Relaxed point defects in Bi2Se3O9 (P21/c)

Each is one defect in a periodic cell, named by the atoms that it adds and removes. Nearby atoms may have rearranged, and its site needn't be the most stable one. Unless it was free, the lattice is the bulk crystal's, which may come from another functional.

Co in place of one Bi atom (Bi15CoO72Se24, charge -2, atomic moments summing to 2 μB), loosely relaxed in r2SCAN:
112
Lattice="0 -9.4704 0 -13.5429 0 -0.0029 -6.3878 0 -13.6421" pbc="T T T"
O -15.661 -8.36 -13.524
Se -15.554 -5.333 -13.462
O -15.691 -3.615 -13.529
Se -15.603 -0.598 -13.445
O -7.65 -6.708 -12.711
O -7.668 -2.053 -12.725
O -9.859 -8.484 -12.376
O -9.911 -3.767 -12.378
O -16.782 -5.629 -12.291
O -16.813 -0.858 -12.246
Se -13.163 -7.553 -11.873
Se -6.355 -5.96 -11.895
Se -6.385 -1.277 -11.913
Se -13.166 -2.821 -11.846
O -13.149 -9.21 -11.48
Bi -9.593 -6.382 -11.474
O -13.153 -4.478 -11.461
Bi -9.593 -1.672 -11.475
Bi -16.826 -7.735 -11.158
O -5.573 -7.301 -11.175
Bi -16.828 -3.002 -11.152
O -5.585 -2.595 -11.163
O -14.471 -6.953 -10.952
O -11.922 -6.93 -10.851
O -14.48 -2.213 -10.939
O -11.93 -2.2 -10.823
O -7.338 -5.395 -10.571
O -7.378 -0.719 -10.601
O -18.056 -9.288 -9.682
O -9.065 -7.76 -9.735
O -18.023 -4.556 -9.733
O -9.038 -3.052 -9.748
O -15.499 -9.321 -9.58
O -15.474 -4.581 -9.576
Bi -13.157 -5.4 -9.401
Bi -13.16 -0.647 -9.405
O -10.828 -0.255 -9.373
O -10.796 -5.01 -9.318
O -16.781 -6.844 -9.087
O -16.817 -2.11 -9.085
Bi -6.801 -8.765 -8.82
Bi -6.736 -4.007 -8.825
Se -16.806 -5.193 -8.695
Se -16.817 -0.456 -8.677
Se -10.072 -8.454 -8.501
Se -10.023 -3.727 -8.484
O -13.165 -7.963 -8.322
O -13.143 -3.242 -8.312
O -6.249 -6.027 -8.013
O -6.456 -1.313 -7.941
O -8.783 -9.261 -7.736
O -8.709 -4.513 -7.724
Se -14.333 -7.698 -7.085
Se -14.33 -2.977 -7.101
O -14.222 -5.982 -7.002
O -14.246 -1.264 -7.01
O -5.894 -8.2 -6.688
O -5.753 -3.377 -6.59
Se -5.659 -6.522 -6.444
Se -5.718 -1.65 -6.388
O -11.327 -0.403 -6.064
O -11.205 -4.936 -5.935
O -13.502 -8.089 -5.644
O -13.517 -3.35 -5.635
O -6.91 -6.066 -5.414
Se -9.879 -5.688 -5.177
O -6.941 -1.453 -5.242
Se -9.961 -0.994 -5.211
Se -3.167 -9.052 -4.952
Se -3.14 -4.291 -5
Bi -13.145 -5.446 -4.678
Bi -13.161 -0.754 -4.698
O -3.113 -7.384 -4.601
O -3.111 -2.633 -4.628
O -9.367 -9.074 -4.437
O -9.157 -4.388 -4.318
Bi -6.794 -4.062 -4.154
Co -7.358 -9.277 -3.962
O -4.417 -4.893 -4.041
O -1.877 -4.916 -4.009
O -15.401 -0.173 -3.984
O -4.385 -0.228 -3.976
O -10.869 -6.379 -3.903
O -10.937 -1.702 -3.918
O -12.467 -8.793 -3.077
O -7.903 -7.415 -3.005
O -12.544 -4.067 -3.012
O -5.304 -7.246 -2.729
O -7.977 -2.606 -2.652
O -5.421 -2.515 -2.661
O -14.207 -6.825 -2.599
Bi -3.142 -6.465 -2.559
Bi -3.163 -1.675 -2.579
O -14.254 -2.095 -2.542
Bi -10.185 -7.834 -2.313
O -6.809 -5.122 -2.177
Bi -10.275 -3.056 -2.196
O -6.818 -0.298 -2.052
Se -6.719 -6.821 -1.909
Se -13.449 -8.123 -1.783
Se -13.536 -3.404 -1.722
Se -6.71 -1.923 -1.66
O -3.056 -8.625 -1.399
O -3.122 -3.932 -1.404
O -9.9 -5.704 -1.319
O -10.033 -0.949 -1.275
O -12.14 -7.389 -1.002
O -12.226 -2.686 -0.912
Se -4.269 -8.86 -0.217
Se -4.311 -4.181 -0.22
O -4.198 -5.895 -0.057
O -4.196 -1.105 -0.087

Co in place of one Bi atom (Bi15CoO72Se24, charge -4, atomic moments summing to 3.7 μB), loosely relaxed in r2SCAN:
112
Lattice="0 -9.4704 0 -13.5429 0 -0.0029 -6.3878 0 -13.6421" pbc="T T T"
O -15.656 -8.334 -13.487
Se -15.536 -0.582 -13.451
Se -15.563 -5.354 -13.402
O -15.71 -3.653 -13.415
O -7.614 -6.746 -12.754
O -7.545 -2.182 -12.626
O -9.849 -8.433 -12.382
O -9.796 -3.789 -12.436
O -16.736 -5.696 -12.195
O -16.734 -0.877 -12.25
Se -6.29 -6.017 -11.96
Se -12.877 -3.056 -12.036
Se -13.085 -7.575 -11.83
Se -6.289 -1.344 -11.828
O -13.119 -9.251 -11.55
Bi -9.536 -6.37 -11.487
Bi -9.465 -1.651 -11.469
O -13.194 -4.612 -11.412
O -5.53 -7.355 -11.213
Bi -16.756 -7.789 -11.108
Bi -16.535 -2.936 -11.006
O -5.536 -2.58 -10.958
O -14.407 -7.014 -10.896
O -11.879 -2.282 -10.855
O -11.862 -7.003 -10.753
O -14.543 -2.161 -10.716
O -7.267 -5.429 -10.642
O -7.386 -0.661 -10.637
O -9.003 -7.719 -9.754
O -8.966 -3.112 -9.808
O -18.035 -9.297 -9.628
O -17.992 -4.595 -9.633
Bi -13.268 -0.895 -9.563
O -15.485 -9.303 -9.502
O -15.448 -4.617 -9.472
O -10.629 -0.36 -9.476
Bi -13.101 -5.469 -9.324
O -10.758 -5.01 -9.326
O -16.753 -6.884 -9.034
Bi -6.645 -4.037 -8.883
O -16.822 -2.082 -8.893
Bi -6.782 -8.684 -8.81
Se -10.053 -8.512 -8.591
Se -16.789 -5.24 -8.603
Se -16.805 -0.413 -8.576
Se -9.972 -3.709 -8.518
O -13.164 -7.817 -8.264
O -13.12 -3.218 -8.26
O -6.308 -6.078 -8.037
O -6.493 -1.298 -7.979
O -8.745 -9.175 -7.715
O -8.696 -4.474 -7.707
Se -14.336 -7.651 -7.051
Se -14.316 -2.973 -7.05
O -14.3 -1.261 -6.981
O -14.319 -5.924 -6.917
O -5.886 -8.225 -6.701
O -5.638 -3.37 -6.717
Se -5.677 -1.656 -6.5
Se -5.772 -6.517 -6.407
O -11.356 -0.413 -6.051
O -11.299 -5.121 -5.999
O -13.509 -8.028 -5.594
O -13.469 -3.296 -5.594
O -7.059 -6.107 -5.459
O -6.88 -1.544 -5.302
Se -9.979 -5.783 -5.155
Se -10.054 -1.112 -5.219
Se -3.23 -4.293 -5.111
Se -3.302 -9.019 -4.968
O -3.177 -2.609 -4.815
Bi -13.268 -0.711 -4.687
O -3.21 -7.355 -4.626
Bi -13.226 -5.426 -4.64
O -9.385 -9.235 -4.409
O -9.363 -4.423 -4.331
O -4.479 -4.803 -4.095
O -1.936 -4.837 -4.103
Bi -7.009 -3.711 -4.084
O -1.959 -0.158 -4.047
O -10.985 -6.454 -3.876
O -11.086 -1.739 -3.927
O -4.479 -0.186 -3.935
Co -7.664 -0.185 -3.532
O -8.347 -2.205 -3.285
O -12.591 -8.789 -2.99
O -12.564 -4.069 -2.975
O -7.995 -7.59 -2.925
O -5.421 -7.086 -2.766
O -14.316 -2.072 -2.675
Bi -3.223 -1.781 -2.706
O -14.296 -6.776 -2.603
Bi -3.249 -6.345 -2.599
O -5.52 -2.576 -2.647
Bi -10.153 -2.96 -2.309
Bi -10.34 -7.776 -2.17
O -7.142 -5.084 -2.218
Se -6.845 -6.753 -1.926
O -6.8 -0.315 -1.834
Se -13.595 -8.073 -1.748
Se -13.528 -3.289 -1.737
O -3.057 -3.951 -1.469
O -2.998 -8.37 -1.439
O -9.974 -0.882 -1.283
O -9.997 -5.728 -1.23
Se -6.415 -1.914 -1.24
O -12.281 -7.327 -0.952
O -12.266 -2.447 -1.023
Se -4.116 -8.899 -0.275
Se -4.241 -4.16 -0.245
O -3.584 -1.058 -0.206
O -4.191 -5.882 -0.106

Co in place of one Bi atom (Bi15CoO72Se24, charge -3, atomic moments summing to 2.9 μB), loosely relaxed in r2SCAN:
112
Lattice="0 -9.4704 0 -13.5429 0 -0.0029 -6.3878 0 -13.6421" pbc="T T T"
O -15.682 -8.293 -13.559
O -15.682 -3.535 -13.566
Se -15.588 -5.244 -13.414
Se -15.593 -0.534 -13.429
O -7.649 -6.739 -12.818
O -7.592 -1.794 -12.59
O -9.839 -8.512 -12.397
O -9.74 -3.724 -12.347
O -16.792 -5.497 -12.233
O -16.807 -0.785 -12.246
Se -6.38 -5.935 -11.987
Se -13.153 -7.497 -11.859
Se -13.179 -2.788 -11.878
Se -6.363 -1.064 -11.635
O -13.145 -9.162 -11.494
O -13.149 -4.447 -11.488
O -5.522 -7.265 -11.351
Bi -9.476 -6.424 -11.41
Bi -9.492 -1.588 -11.323
Bi -16.891 -7.716 -11.108
Bi -16.89 -2.93 -11.055
O -5.564 -2.47 -11.033
O -14.492 -2.175 -10.973
O -14.454 -6.89 -10.94
O -11.951 -2.168 -10.857
O -11.913 -6.885 -10.837
O -7.36 -5.46 -10.654
O -7.414 -0.668 -10.335
O -9.177 -7.923 -9.807
O -18.056 -9.25 -9.697
O -18 -4.51 -9.569
O -9.036 -3.037 -9.646
O -15.491 -9.248 -9.545
O -15.44 -4.523 -9.546
Bi -13.119 -5.378 -9.432
Bi -13.161 -0.65 -9.439
O -10.789 -4.986 -9.277
O -10.897 -0.34 -9.317
O -16.749 -6.797 -9.062
O -16.774 -2.04 -9.016
Se -16.835 -0.359 -8.664
Se -16.718 -5.158 -8.617
Se -10.064 -8.527 -8.48
Bi -6.719 -4.12 -8.529
Co -6.967 -9.327 -8.355
O -6.935 -7.39 -8.353
Se -10.055 -3.694 -8.414
O -13.137 -7.913 -8.305
O -13.14 -3.156 -8.299
O -6.561 -1.828 -7.923
O -8.876 -9.449 -7.707
O -8.794 -4.499 -7.576
Se -5.957 -6.566 -7.199
Se -14.315 -7.665 -7.094
Se -14.316 -2.909 -7.082
O -14.22 -5.95 -6.974
O -14.21 -1.199 -6.944
O -5.982 -9.343 -6.54
O -5.76 -3.696 -6.453
Se -5.654 -1.762 -6.443
O -11.261 -4.965 -5.96
O -11.268 -0.235 -5.967
O -13.504 -8.053 -5.627
O -6.839 -6.628 -5.641
O -13.502 -3.318 -5.624
Se -9.908 -5.667 -5.192
Se -9.9 -0.952 -5.237
O -6.8 -1.814 -5.129
Se -3.132 -8.987 -4.995
Se -3.162 -4.272 -5.008
Bi -13.171 -5.402 -4.688
Bi -13.142 -0.662 -4.69
O -3.113 -7.334 -4.598
O -3.124 -2.616 -4.62
O -9.137 -9.092 -4.491
Bi -6.742 -8.694 -4.513
O -9.191 -4.342 -4.397
Bi -6.726 -4.006 -4.292
O -4.425 -0.121 -4.062
O -4.43 -4.867 -4.032
O -1.897 -4.88 -4.009
O -1.88 -0.148 -3.996
O -10.888 -6.328 -3.885
O -10.847 -1.579 -3.893
O -12.535 -8.726 -3.03
O -12.565 -3.993 -3.029
O -7.999 -7.107 -2.897
O -7.982 -2.543 -2.789
O -5.426 -7.166 -2.75
O -5.431 -2.524 -2.713
O -14.293 -6.786 -2.551
Bi -3.174 -6.413 -2.533
O -14.309 -2.057 -2.501
Bi -3.152 -1.702 -2.543
Bi -10.226 -7.7 -2.216
Bi -10.242 -2.999 -2.212
O -6.755 -0.25 -2.129
O -6.72 -4.966 -1.976
Se -6.755 -6.636 -1.789
Se -6.735 -1.88 -1.769
Se -13.506 -8.061 -1.731
Se -13.515 -3.346 -1.706
O -3.098 -8.56 -1.444
O -3.074 -3.811 -1.398
O -9.979 -5.642 -1.262
O -9.977 -0.923 -1.273
O -12.189 -7.275 -1
O -12.2 -2.581 -0.963
Se -4.267 -8.865 -0.221
O -4.16 -1.104 -0.16
O -4.137 -5.804 -0.09
Se -4.217 -4.088 -0.138

Co in place of one Bi atom (Bi15CoO72Se24, charge -1, atomic moments summing to 2.9 μB), loosely relaxed in r2SCAN:
112
Lattice="0 -9.4704 0 -13.5429 0 -0.0029 -6.3878 0 -13.6421" pbc="T T T"
O -15.739 -8.321 -13.487
O -15.694 -3.58 -13.521
Se -15.581 -5.288 -13.379
Se -15.619 -0.563 -13.362
O -7.691 -6.754 -12.868
O -7.627 -1.934 -12.656
O -9.905 -8.496 -12.433
O -9.885 -3.731 -12.415
O -16.792 -5.556 -12.204
O -16.852 -0.835 -12.208
Se -6.384 -5.962 -12.103
Se -13.179 -7.503 -11.834
Se -13.176 -2.753 -11.811
Se -6.363 -1.197 -11.769
Bi -9.554 -6.399 -11.526
O -13.119 -9.165 -11.447
O -5.576 -7.252 -11.362
O -13.173 -4.416 -11.445
Bi -9.545 -1.622 -11.428
Bi -16.896 -7.699 -11.075
O -5.601 -2.581 -11.07
Bi -16.858 -2.951 -11.014
O -14.486 -6.923 -10.909
O -14.469 -2.142 -10.882
O -11.932 -6.86 -10.841
O -7.376 -5.357 -10.789
O -11.918 -2.155 -10.792
O -7.381 -0.685 -10.472
O -9.018 -7.751 -9.877
O -9.024 -3.076 -9.772
O -4.707 -9.25 -9.581
O -18.033 -4.545 -9.633
O -15.629 -9.266 -9.545
O -15.483 -4.524 -9.495
Bi -13.12 -5.35 -9.394
Bi -13.028 -0.587 -9.389
O -10.73 -0.26 -9.358
O -10.82 -4.962 -9.299
O -16.799 -6.803 -9.006
Bi -6.803 -4.126 -8.95
O -16.906 -2.046 -8.985
Co -6.715 -9.374 -8.726
Se -9.84 -8.445 -8.551
Se -16.793 -5.152 -8.6
Se -16.938 -0.367 -8.621
Se -10.039 -3.674 -8.478
O -13.106 -7.891 -8.289
O -13.115 -3.169 -8.267
O -6.583 -6.218 -8.112
O -6.441 -1.725 -7.97
O -8.527 -9.278 -7.889
O -8.764 -4.47 -7.689
Se -14.287 -7.667 -7.071
Se -14.3 -2.897 -7.067
O -5.918 -8.481 -6.933
O -14.201 -5.955 -6.935
O -14.15 -1.188 -6.924
Se -5.716 -6.776 -6.763
O -5.597 -3.714 -6.561
Se -5.586 -1.991 -6.519
O -11.199 -0.302 -5.954
O -11.242 -4.955 -5.91
O -13.456 -8.064 -5.613
O -13.511 -3.318 -5.594
O -6.768 -6.521 -5.415
O -6.765 -1.752 -5.291
Se -9.927 -5.739 -5.164
Se -9.89 -1.046 -5.161
Se -3.132 -9.019 -5.028
Se -3.175 -4.326 -5.002
Bi -13.171 -5.399 -4.681
Bi -13.133 -0.672 -4.702
O -3.11 -7.366 -4.622
O -3.164 -2.661 -4.639
O -9.134 -9.191 -4.381
Bi -6.811 -8.805 -4.31
O -9.15 -4.457 -4.343
Bi -6.782 -4.113 -4.244
O -4.452 -0.156 -4.142
O -4.453 -4.925 -4.04
O -1.911 -4.904 -3.978
O -1.894 -0.188 -4.013
O -10.907 -6.392 -3.864
O -10.873 -1.653 -3.852
O -12.546 -8.764 -2.972
O -12.581 -4.021 -2.972
O -7.995 -7.301 -2.878
O -8.005 -2.579 -2.844
O -5.461 -7.286 -2.745
O -5.474 -2.572 -2.73
Bi -3.128 -6.458 -2.551
Bi -3.124 -1.735 -2.572
O -14.327 -6.839 -2.541
O -14.341 -2.087 -2.494
Bi -10.326 -7.754 -2.151
O -6.78 -0.282 -2.204
O -6.79 -5.037 -2.133
Bi -10.312 -3.04 -2.136
Se -6.767 -6.7 -1.813
Se -6.774 -1.93 -1.817
Se -13.546 -8.107 -1.699
Se -13.554 -3.371 -1.674
O -3.119 -8.618 -1.465
O -3.1 -3.839 -1.441
O -9.959 -5.692 -1.232
O -9.962 -0.963 -1.229
O -12.25 -7.288 -0.953
O -12.245 -2.582 -0.932
Se -4.314 -8.887 -0.263
O -4.236 -5.814 -0.178
Se -4.305 -4.095 -0.24
O -4.209 -1.126 -0.158

Co in place of one Bi atom (Bi15CoO72Se24, charge +1, atomic moments summing to 1 μB), loosely relaxed in r2SCAN:
112
Lattice="0 -9.4704 0 -13.5429 0 -0.0029 -6.3878 0 -13.6421" pbc="T T T"
O -15.784 -3.573 -13.48
O -15.77 -8.281 -13.397
Se -15.735 -5.289 -13.371
Se -15.634 -0.534 -13.277
O -7.657 -6.926 -12.693
O -7.627 -2.201 -12.698
O -9.888 -8.544 -12.442
O -9.9 -3.825 -12.445
O -16.834 -0.819 -12.103
O -16.776 -5.51 -12.029
Se -13.181 -7.508 -11.89
Se -6.335 -6.167 -11.941
Se -13.185 -2.829 -11.902
Se -6.332 -1.435 -11.903
O -13.154 -9.177 -11.549
Bi -9.589 -6.465 -11.521
O -13.162 -4.482 -11.514
Bi -9.57 -1.762 -11.524
O -5.602 -7.448 -11.078
Bi -16.79 -7.762 -10.973
Bi -16.791 -3.072 -10.976
O -5.625 -2.722 -11.011
O -14.455 -6.932 -10.909
O -11.915 -6.92 -10.878
O -14.467 -2.221 -10.949
O -11.924 -2.192 -10.914
O -7.332 -5.494 -10.654
O -7.36 -0.73 -10.673
O -8.982 -7.864 -9.783
O -8.937 -3.148 -9.788
O -15.448 -9.332 -9.556
O -17.979 -4.633 -9.575
O -17.996 -9.288 -9.515
O -15.447 -4.537 -9.463
Bi -13.099 -0.646 -9.488
Bi -13.104 -5.373 -9.429
O -10.781 -5.022 -9.383
O -10.808 -0.291 -9.394
Bi -6.843 -8.862 -8.954
Bi -6.771 -4.188 -8.959
O -16.649 -6.861 -8.903
O -16.77 -2.115 -8.914
Se -16.71 -0.452 -8.568
Se -10.022 -8.508 -8.528
Se -16.725 -5.207 -8.539
Se -9.961 -3.796 -8.516
O -13.078 -7.908 -8.31
O -13.056 -3.155 -8.311
O -6.269 -6.403 -8.008
O -6.495 -1.503 -7.994
O -8.76 -9.382 -7.799
O -8.697 -4.671 -7.788
Se -14.209 -7.642 -7.064
O -14.126 -5.93 -6.96
Se -14.161 -2.831 -7.049
O -13.934 -1.12 -6.934
Se -5.564 -1.806 -6.604
O -5.693 -3.49 -6.541
Se -5.842 -6.676 -6.371
O -6.224 -8.418 -6.292
O -11.167 -5.019 -5.852
O -10.871 -9.348 -5.741
O -13.32 -7.978 -5.606
O -7.145 -5.936 -5.597
O -13.332 -3.255 -5.609
O -6.699 -1.447 -5.272
Se -9.558 -0.829 -5.172
Se -3.239 -8.982 -5.079
Se -3.181 -4.27 -5.075
Se -9.917 -5.794 -4.967
O -3.151 -7.35 -4.653
Bi -13.078 -5.325 -4.69
O -3.195 -2.624 -4.672
Bi -12.884 -0.498 -4.748
O -8.475 -9.051 -4.627
Co -6.538 -9.235 -4.519
O -4.5 -4.91 -4.199
O -9.181 -4.452 -4.197
Bi -6.797 -4.171 -4.188
O -4.627 -0.144 -4.218
O -2.04 -0.203 -4.077
O -1.969 -4.878 -3.995
O -6.195 -7.612 -3.794
O -10.5 -1.306 -3.772
O -11.033 -6.346 -3.724
O -12.55 -3.858 -3.011
O -12.725 -8.666 -2.899
O -8.485 -6.935 -2.68
O -6.841 -0.281 -2.722
Bi -3.103 -6.345 -2.605
O -7.974 -2.734 -2.559
O -5.442 -2.585 -2.612
Bi -3.095 -1.741 -2.581
O -14.462 -6.751 -2.391
O -6.36 -5.472 -2.375
O -14.381 -2.043 -2.448
Se -6.883 -7.1 -2.256
Bi -10.312 -2.93 -2.092
Bi -10.539 -7.689 -1.937
Se -6.736 -1.767 -1.893
Se -13.552 -3.333 -1.678
Se -13.765 -8.129 -1.609
O -3.306 -8.624 -1.536
O -3.142 -3.974 -1.494
O -10.39 -5.626 -1.054
O -9.989 -0.905 -1.138
O -12.288 -2.511 -0.897
O -12.506 -7.396 -0.737
Se -4.317 -4.247 -0.263
Se -4.353 -8.956 -0.23
O -4.131 -5.95 -0.124
O -4.144 -1.194 -0.137

Co in place of one Bi atom (Bi15CoO72Se24, charge +3, atomic moments summing to 2.9 μB), loosely relaxed in r2SCAN:
112
Lattice="0 -9.4704 0 -13.5429 0 -0.0029 -6.3878 0 -13.6421" pbc="T T T"
O -15.714 -3.584 -13.534
Se -15.72 -0.51 -13.46
Se -15.631 -5.307 -13.383
O -7.646 -6.809 -12.706
O -7.645 -2.134 -12.686
O -9.885 -8.512 -12.431
O -9.951 -3.815 -12.447
O -16.802 -5.525 -12.178
O -16.838 -0.753 -12.218
Se -13.179 -7.576 -11.896
Se -6.343 -6.104 -11.875
Se -13.212 -2.839 -11.901
Se -6.354 -1.407 -11.854
O -13.206 -4.502 -11.551
O -13.17 -9.237 -11.524
Bi -9.59 -6.417 -11.497
Bi -9.608 -1.716 -11.531
O -5.641 -7.447 -11.071
Bi -16.851 -7.826 -11.011
O -14.469 -6.963 -10.959
Bi -16.818 -3.103 -10.979
O -5.691 -2.708 -10.957
O -11.929 -6.939 -10.895
O -14.5 -2.24 -10.948
O -11.958 -2.242 -10.87
O -7.358 -5.497 -10.573
O -7.409 -0.692 -10.638
O -8.949 -3.166 -9.888
O -8.998 -7.807 -9.793
O -18.024 -9.357 -9.647
O -15.486 -9.342 -9.58
O -18.041 -4.637 -9.62
Bi -13.155 -5.442 -9.494
O -15.519 -4.609 -9.544
Bi -13.117 -0.699 -9.479
O -10.804 -0.289 -9.509
O -10.787 -5.063 -9.408
Bi -6.861 -8.836 -8.973
O -16.763 -6.909 -8.96
Bi -6.795 -4.096 -8.937
O -16.768 -2.142 -8.948
Se -10.045 -8.532 -8.585
Se -16.797 -5.257 -8.596
Se -10.028 -3.739 -8.636
Se -16.763 -0.472 -8.617
O -13.089 -7.917 -8.382
O -13.189 -3.188 -8.246
O -6.485 -1.423 -7.971
O -8.778 -9.387 -7.851
O -6.343 -6.298 -7.864
O -8.78 -4.48 -7.743
Se -14.167 -7.706 -7.076
Se -14.399 -2.95 -7.088
O -14.049 -5.998 -6.903
O -14.348 -1.23 -6.875
O -5.754 -3.411 -6.478
Se -5.601 -1.696 -6.53
O -11.489 -1.421 -6.413
Se -5.703 -6.433 -6.292
O -5.815 -8.208 -6.033
O -13.235 -8.2 -5.699
O -11.061 -4.131 -5.645
O -13.671 -3.299 -5.537
Se -10.362 -2.249 -5.537
O -6.968 -5.869 -5.328
O -6.666 -1.296 -5.239
Se -3.099 -8.965 -5.069
Se -9.872 -5.387 -5.117
Se -3.172 -4.231 -4.99
Bi -13.295 -0.779 -4.765
O -3.012 -7.333 -4.648
Bi -13.302 -5.317 -4.594
O -3.146 -2.594 -4.592
Co -6.171 -8.956 -4.335
O -7.85 -8.183 -4.307
Bi -6.69 -3.877 -4.202
O -10.938 -6.195 -4.064
O -9.013 -4.348 -4.084
O -15.42 -0.171 -4.066
O -4.396 -0.125 -4.1
O -4.462 -4.828 -4.047
O -10.863 -1.818 -3.981
O -1.918 -4.873 -3.944
O -8.185 -7.436 -3.256
O -5.493 -7.266 -3.155
O -12.661 -8.759 -2.901
O -12.64 -4.067 -2.865
Bi -3.076 -6.426 -2.552
O -5.431 -2.49 -2.55
O -7.989 -2.405 -2.622
O -6.574 -0.076 -2.565
O -14.358 -6.79 -2.483
Bi -3.087 -1.747 -2.469
O -14.327 -2.085 -2.42
O -6.859 -5.196 -2.215
Bi -10.584 -7.712 -2.009
Se -6.664 -6.834 -2.046
Bi -10.334 -3.05 -2.004
Se -6.715 -1.622 -1.825
Se -13.68 -8.146 -1.656
Se -13.6 -3.394 -1.568
O -3.14 -8.578 -1.487
O -3.132 -3.872 -1.463
O -10.177 -0.886 -1.278
O -10.079 -5.667 -1.234
O -12.382 -7.375 -0.809
O -12.269 -2.665 -0.802
Se -4.29 -8.881 -0.251
Se -4.352 -4.183 -0.277
O -4.211 -5.899 -0.224
O -4.148 -1.128 -0.181
O -9.461 -8.251 -0.012
